Relaxed surfaces of Ni4InSb (P-6m2)

Miller indices refer to the conventional cell with roughly a = 4.3 Å, c = 5.1 Å. A slab's termination, or an adsorbate's site, needn't be the most stable one. Unless it was free, the lattice is the bulk crystal's, which may come from another functional.

A (11-20) slab (4 In, 16 Ni and 4 Sb atoms), relaxed in RPBE with the first 12 atoms held:
24
Lattice="5.3367 0 0 0 7.5157 0 0 0 20.8488" pbc="T T F"
In 0 1.253 9.34
Ni 2.668 1.253 9.34
Ni 1.339 3.758 9.34
Ni 3.997 3.758 9.34
Ni 0 6.263 9.34
Sb 2.668 6.263 9.34
Ni 1.339 0 11.509
Ni 3.997 0 11.509
Ni 0 2.505 11.509
Sb 2.668 2.505 11.509
In 0 5.01 11.509
Ni 2.668 5.01 11.509
Sb 2.668 2.226 6.934
In 0 5.18 6.926
Ni 0 2.574 7.162
Ni 2.668 4.77 7.301
Ni 1.325 7.5 7.429
Ni 4.012 7.5 7.429
Ni 1.325 3.742 13.42
Ni 4.012 3.742 13.42
Ni 2.668 1.012 13.548
Ni 0 6.332 13.687
In 0 1.422 13.923
Sb 2.668 5.983 13.914

A (11-20) slab (4 In, 16 Ni and 4 Sb atoms), relaxed in RPBE with the first 12 atoms held:
24
Lattice="5.3367 0 0 0 7.5157 0 0 0 20.8488" pbc="T T F"
Sb 2.668 2.226 5.684
In 0 5.18 5.676
Ni 0 2.574 5.912
Ni 2.668 4.77 6.051
Ni 1.325 7.5 6.179
Ni 4.012 7.5 6.179
In 0 1.253 8.09
Ni 2.668 1.253 8.09
Ni 1.339 3.758 8.09
Ni 3.997 3.758 8.09
Ni 0 6.263 8.09
Sb 2.668 6.263 8.09
In 0 4.922 10.201
Ni 2.668 5.061 10.249
Sb 2.668 2.48 10.265
Ni 1.325 7.439 10.264
Ni 4.012 7.439 10.264
Ni 0 2.298 10.38
Ni 1.315 3.709 12.157
Ni 4.021 3.709 12.157
Ni 2.668 0.978 12.29
Ni 0 6.253 12.395
Sb 2.668 5.947 12.669
In 0 1.36 12.798

A (11-20) slab with CO2H added as an adsorbate (1 C, 1 H, 8 In, 32 Ni, 2 O and 8 Sb atoms), relaxed in RPBE with the first 24 atoms held:
52
Lattice="5.3367 7.5157 0 -5.3367 7.5157 0 0 0 20.8488" pbc="T T F"
In 0 5.18 5.676
Sb -2.668 9.741 5.684
Sb 2.668 9.741 5.684
In 0 12.696 5.676
Ni 0 2.574 5.912
Ni 0 10.09 5.912
Ni -2.668 4.77 6.051
Ni 2.668 4.77 6.051
Ni -4.012 7.5 6.179
Ni -1.325 7.5 6.179
Ni 1.325 7.5 6.179
Ni 4.012 7.5 6.179
In 0 1.253 8.09
Ni -1.339 3.758 8.09
Ni 1.339 3.758 8.09
Sb -2.668 6.263 8.09
Ni 0 6.263 8.09
Sb 2.668 6.263 8.09
Ni -2.668 8.768 8.09
In 0 8.768 8.09
Ni 2.668 8.768 8.09
Ni -1.339 11.274 8.09
Ni 1.339 11.274 8.09
Ni 0 13.779 8.09
Ni -2.688 4.902 10.129
Ni 1.307 7.504 10.136
Ni 4.045 7.48 10.138
In 0.026 4.937 10.196
Ni -1.338 7.4 10.222
Sb -2.708 10.097 10.249
In -0.054 12.374 10.159
Ni 0.025 2.311 10.373
Ni -4.007 7.399 10.434
Sb 2.593 9.862 10.408
Ni -0.136 9.707 10.482
Ni 2.669 5.431 10.754
Ni -1.311 3.722 12.082
Ni 1.271 3.693 12.139
Ni 1.304 11.478 12.142
Ni 2.704 7.693 12.217
Ni -1.304 11.169 12.238
Ni 0.411 6.405 12.292
Ni -0.537 13.704 12.278
Sb -2.429 6.102 12.388
Ni -2.109 8.674 12.406
In -0.143 1.239 12.709
In 0.492 9.026 12.951
Sb 2.595 5.473 13.451
C -2.776 8.916 14.176
O -3.99 8.905 14.527
O -1.877 9.031 15.203
H -2.399 9.066 16.038

A (11-20) slab with CO2H added as an adsorbate (1 C, 1 H, 8 In, 32 Ni, 2 O and 8 Sb atoms), relaxed in RPBE with the first 24 atoms held:
52
Lattice="5.3367 7.5157 0 -5.3367 7.5157 0 0 0 20.8488" pbc="T T F"
In 0 5.18 5.676
Sb -2.668 9.741 5.684
Sb 2.668 9.741 5.684
In 0 12.696 5.676
Ni 0 2.574 5.912
Ni 0 10.09 5.912
Ni -2.668 4.77 6.051
Ni 2.668 4.77 6.051
Ni -4.012 7.5 6.179
Ni -1.325 7.5 6.179
Ni 1.325 7.5 6.179
Ni 4.012 7.5 6.179
In 0 1.253 8.09
Ni -1.339 3.758 8.09
Ni 1.339 3.758 8.09
Sb -2.668 6.263 8.09
Ni 0 6.263 8.09
Sb 2.668 6.263 8.09
Ni -2.668 8.768 8.09
In 0 8.768 8.09
Ni 2.668 8.768 8.09
Ni -1.339 11.274 8.09
Ni 1.339 11.274 8.09
Ni 0 13.779 8.09
Ni 1.385 7.412 10.082
Sb 2.683 10.15 10.126
In -0.017 12.285 10.135
Ni 0.23 2.598 10.212
Ni 2.569 4.849 10.17
Ni -1.385 7.492 10.185
Ni -4.006 7.571 10.164
Ni 4.002 7.217 10.258
In -0.047 5.12 10.448
Ni -2.753 5.26 10.42
Sb -2.47 9.86 10.407
Ni 0.121 9.528 10.776
Ni -1.378 3.486 12.097
Ni 2.238 8.716 12.148
Ni 0.038 7.219 12.211
Ni 1.409 11.284 12.212
Ni -1.256 11.573 12.206
Ni 0.723 13.735 12.152
Ni 1.45 3.564 12.258
In -0.296 1.102 12.351
Sb 2.553 6.171 12.402
Ni -2.899 8.342 12.563
Sb -2.166 5.83 12.902
In -0.134 9.505 13.449
O 1.649 2.976 14.199
C -3.277 9.301 14.179
H -2.87 7.813 15.276
O -3.167 8.732 15.417

A (11-20) slab (8 In, 32 Ni and 8 Sb atoms), relaxed in RPBE with the first 24 atoms held:
48
Lattice="5.3367 7.5157 0 -5.3367 7.5157 0 0 0 20.8488" pbc="T T F"
In 0 5.18 5.676
Sb -2.668 9.741 5.684
Sb 2.668 9.741 5.684
In 0 12.696 5.676
Ni 0 2.574 5.912
Ni 0 10.09 5.912
Ni -2.668 4.77 6.051
Ni 2.668 4.77 6.051
Ni -4.012 7.5 6.179
Ni -1.325 7.5 6.179
Ni 1.325 7.5 6.179
Ni 4.012 7.5 6.179
In 0 1.253 8.09
Ni -1.339 3.758 8.09
Ni 1.339 3.758 8.09
Sb -2.668 6.263 8.09
Ni 0 6.263 8.09
Sb 2.668 6.263 8.09
Ni -2.668 8.768 8.09
In 0 8.768 8.09
Ni 2.668 8.768 8.09
Ni -1.339 11.274 8.09
Ni 1.339 11.274 8.09
Ni 0 13.779 8.09
Sb -2.658 10.247 10.145
Ni -2.667 4.904 10.164
In 0.044 4.925 10.187
Ni 1.283 7.489 10.168
Ni 4.028 7.489 10.189
In -0.035 12.483 10.209
Ni -3.994 7.397 10.255
Ni -1.338 7.392 10.268
Ni -0.014 9.885 10.336
Ni 0.045 2.317 10.351
Sb 2.666 9.838 10.477
Ni 2.651 5.436 10.834
Ni -1.255 3.794 12.112
Ni -2.684 8.693 12.115
Ni 1.282 11.399 12.134
Ni 1.303 3.553 12.208
Ni -1.315 11.106 12.212
Ni 2.618 7.638 12.259
Ni 0.398 6.198 12.373
Ni -0.592 13.686 12.395
Sb -2.508 6.105 12.457
In -0.078 1.197 12.682
In 0.084 8.792 12.688
Sb 2.585 5.358 13.513

A (11-20) slab with CO2H added as an adsorbate (1 C, 1 H, 8 In, 32 Ni, 2 O and 8 Sb atoms), relaxed in RPBE with the first 24 atoms held:
52
Lattice="5.3367 7.5157 0 -5.3367 7.5157 0 0 0 20.8488" pbc="T T F"
In 0 5.18 5.676
Sb -2.668 9.741 5.684
Sb 2.668 9.741 5.684
In 0 12.696 5.676
Ni 0 2.574 5.912
Ni 0 10.09 5.912
Ni -2.668 4.77 6.051
Ni 2.668 4.77 6.051
Ni -4.012 7.5 6.179
Ni -1.325 7.5 6.179
Ni 1.325 7.5 6.179
Ni 4.012 7.5 6.179
In 0 1.253 8.09
Ni -1.339 3.758 8.09
Ni 1.339 3.758 8.09
Sb -2.668 6.263 8.09
Ni 0 6.263 8.09
Sb 2.668 6.263 8.09
Ni -2.668 8.768 8.09
In 0 8.768 8.09
Ni 2.668 8.768 8.09
Ni -1.339 11.274 8.09
Ni 1.339 11.274 8.09
Ni 0 13.779 8.09
Ni 1.395 7.426 10.078
In 0.006 12.27 10.133
Ni 2.683 4.944 10.192
Ni -2.66 4.995 10.179
Ni -1.385 7.446 10.209
Sb 2.67 9.976 10.237
Ni 0.073 2.501 10.252
Ni 4.002 7.408 10.3
Sb -2.586 9.879 10.341
In 0.014 5.097 10.383
Ni -4.029 7.451 10.36
Ni 0.055 9.447 10.908
Ni -1.351 3.643 12.108
Ni 1.375 3.64 12.112
Ni 0.136 7.161 12.211
Ni 2.349 8.501 12.246
Ni -1.258 11.308 12.193
Ni 1.41 11.387 12.169
Ni 0 13.682 12.29
In -0.171 1.264 12.534
Sb -2.619 6.151 12.453
Sb 2.652 5.987 12.568
Ni -1.951 8.707 12.557
In 0.364 9.544 13.62
O -2.615 8.87 14.457
C -1.938 9.113 15.502
O -0.69 9.365 15.595
H -2.5 9.107 16.458

A (11-20) slab with CO2H added as an adsorbate (1 C, 1 H, 8 In, 32 Ni, 2 O and 8 Sb atoms), relaxed in RPBE with the first 24 atoms held:
52
Lattice="5.3367 7.5157 0 -5.3367 7.5157 0 0 0 20.8488" pbc="T T F"
In 0 5.18 5.676
Sb -2.668 9.741 5.684
Sb 2.668 9.741 5.684
In 0 12.696 5.676
Ni 0 2.574 5.912
Ni 0 10.09 5.912
Ni -2.668 4.77 6.051
Ni 2.668 4.77 6.051
Ni -4.012 7.5 6.179
Ni -1.325 7.5 6.179
Ni 1.325 7.5 6.179
Ni 4.012 7.5 6.179
In 0 1.253 8.09
Ni -1.339 3.758 8.09
Ni 1.339 3.758 8.09
Sb -2.668 6.263 8.09
Ni 0 6.263 8.09
Sb 2.668 6.263 8.09
Ni -2.668 8.768 8.09
In 0 8.768 8.09
Ni 2.668 8.768 8.09
Ni -1.339 11.274 8.09
Ni 1.339 11.274 8.09
Ni 0 13.779 8.09
In -0.038 4.736 10.127
Ni -3.954 7.426 10.081
Sb -2.674 10.133 10.129
Ni -2.78 4.831 10.174
Ni -1.329 7.218 10.249
Ni 3.944 7.482 10.203
Ni 1.31 7.563 10.178
Ni 0.209 10.162 10.182
Ni 2.567 5.221 10.367
Sb 2.831 9.837 10.44
In -0.045 12.669 10.469
Ni 0.079 1.982 10.857
Ni 0.597 6.217 12.138
Ni -1.401 11.043 12.077
Ni 1.4 3.796 12.203
Ni -1.261 3.972 12.213
Ni -3.084 8.712 12.152
Ni 0.08 14.762 12.227
Ni 1.358 11.004 12.28
Sb -2.659 6.182 12.384
In -0.317 8.672 12.352
Ni 2.33 8.325 12.501
Sb 3.115 5.888 12.823
In 0.022 2.002 13.557
O 1.467 10.998 14.258
O 2.389 8.913 14.444
C 1.931 10.01 14.904
H 1.943 10.114 16.007

A (11-20) slab with CO2H added as an adsorbate (1 C, 1 H, 8 In, 32 Ni, 2 O and 8 Sb atoms), relaxed in RPBE with the first 24 atoms held:
52
Lattice="5.3367 7.5157 0 -5.3367 7.5157 0 0 0 20.8488" pbc="T T F"
In 0 5.18 5.676
Sb -2.668 9.741 5.684
Sb 2.668 9.741 5.684
In 0 12.696 5.676
Ni 0 2.574 5.912
Ni 0 10.09 5.912
Ni -2.668 4.77 6.051
Ni 2.668 4.77 6.051
Ni -4.012 7.5 6.179
Ni -1.325 7.5 6.179
Ni 1.325 7.5 6.179
Ni 4.012 7.5 6.179
In 0 1.253 8.09
Ni -1.339 3.758 8.09
Ni 1.339 3.758 8.09
Sb -2.668 6.263 8.09
Ni 0 6.263 8.09
Sb 2.668 6.263 8.09
Ni -2.668 8.768 8.09
In 0 8.768 8.09
Ni 2.668 8.768 8.09
Ni -1.339 11.274 8.09
Ni 1.339 11.274 8.09
Ni 0 13.779 8.09
Ni -1.34 7.431 10.098
Ni 1.39 7.44 10.081
In -0.048 12.246 10.119
Ni 2.598 4.955 10.214
Sb 2.587 10.064 10.172
Ni -0.018 2.51 10.284
Ni -2.739 5.115 10.256
Ni 4.002 7.408 10.294
Sb -2.717 9.935 10.325
In -0.042 5.098 10.438
Ni -4.014 7.524 10.457
Ni 0.016 9.476 10.879
Ni -1.518 3.645 12.088
Ni 0.157 7.236 12.198
Ni 2.238 8.728 12.237
Ni -1.352 11.323 12.189
Ni 1.291 11.366 12.214
Ni -0.033 13.648 12.244
Ni 1.305 3.628 12.282
Ni -1.963 8.536 12.269
Sb 2.673 6.178 12.474
In -0.26 1.256 12.556
Sb -2.743 6.127 12.611
In 0.072 9.532 13.651
O 1.256 3.595 14.265
O 0.315 1.558 14.732
C 0.848 2.673 15.036
H 0.974 2.868 16.121

A (11-20) slab with CO2H added as an adsorbate (1 C, 1 H, 8 In, 32 Ni, 2 O and 8 Sb atoms), relaxed in RPBE with the first 24 atoms held:
52
Lattice="5.3367 7.5157 0 -5.3367 7.5157 0 0 0 20.8488" pbc="T T F"
In 0 5.18 5.676
Sb -2.668 9.741 5.684
Sb 2.668 9.741 5.684
In 0 12.696 5.676
Ni 0 2.574 5.912
Ni 0 10.09 5.912
Ni -2.668 4.77 6.051
Ni 2.668 4.77 6.051
Ni -4.012 7.5 6.179
Ni -1.325 7.5 6.179
Ni 1.325 7.5 6.179
Ni 4.012 7.5 6.179
In 0 1.253 8.09
Ni -1.339 3.758 8.09
Ni 1.339 3.758 8.09
Sb -2.668 6.263 8.09
Ni 0 6.263 8.09
Sb 2.668 6.263 8.09
Ni -2.668 8.768 8.09
In 0 8.768 8.09
Ni 2.668 8.768 8.09
Ni -1.339 11.274 8.09
Ni 1.339 11.274 8.09
Ni 0 13.779 8.09
Ni -1.348 7.484 10.132
Ni 1.38 7.472 10.097
In -0.005 12.263 10.114
Ni 0.023 2.688 10.17
Ni 2.608 4.992 10.234
Ni 3.987 7.359 10.226
Sb 2.68 10.058 10.209
Ni -2.62 5.075 10.267
Ni -4.009 7.423 10.253
Sb -2.664 9.976 10.26
In -0.004 5.195 10.57
Ni 0.05 9.541 10.879
Ni 0.109 7.35 12.232
Ni 2.215 8.733 12.247
Ni -1.331 11.37 12.189
Ni 1.354 11.429 12.19
In -0.103 1.172 12.303
Ni -1.391 3.516 12.259
Ni 1.375 3.463 12.269
Ni -1.995 8.718 12.303
Ni -0.054 13.633 12.272
Sb 2.674 6.216 12.49
Sb -2.797 6.304 12.505
In 0.096 9.638 13.678
O 1.147 3.734 14.227
O -1.137 3.869 14.211
C 0.005 3.883 14.766
H 0.008 4.042 15.864

A (11-20) slab (8 In, 32 Ni and 8 Sb atoms), relaxed in RPBE with the first 24 atoms held:
48
Lattice="5.3367 7.5157 0 -5.3367 7.5157 0 0 0 20.8488" pbc="T T F"
In 0 5.18 5.676
Sb -2.668 9.741 5.684
Sb 2.668 9.741 5.684
In 0 12.696 5.676
Ni 0 2.574 5.912
Ni 0 10.09 5.912
Ni -2.668 4.77 6.051
Ni 2.668 4.77 6.051
Ni -4.012 7.5 6.179
Ni -1.325 7.5 6.179
Ni 1.325 7.5 6.179
Ni 4.012 7.5 6.179
In 0 1.253 8.09
Ni -1.339 3.758 8.09
Ni 1.339 3.758 8.09
Sb -2.668 6.263 8.09
Ni 0 6.263 8.09
Sb 2.668 6.263 8.09
Ni -2.668 8.768 8.09
In 0 8.768 8.09
Ni 2.668 8.768 8.09
Ni -1.339 11.274 8.09
Ni 1.339 11.274 8.09
Ni 0 13.779 8.09
Ni -1.37 7.436 10.113
Ni 1.38 7.441 10.109
In -0.007 12.271 10.145
Ni 0.012 2.521 10.243
Ni -2.68 5.034 10.224
Ni 2.665 5.021 10.217
Sb 2.635 9.989 10.238
Ni 4.002 7.449 10.33
Ni -4.003 7.471 10.349
Sb -2.639 9.98 10.252
In -0.01 5.109 10.412
Ni 0.009 9.47 10.894
Ni -1.405 3.625 12.123
Ni 1.37 3.637 12.122
Ni 0.037 7.203 12.222
Ni -1.345 11.33 12.195
Ni 1.349 11.348 12.207
Ni -2.114 8.614 12.284
Ni 2.209 8.627 12.285
Ni -0.011 13.693 12.284
In -0.051 1.285 12.534
Sb -2.658 6.121 12.55
Sb 2.641 6.091 12.558
In 0.033 9.527 13.623
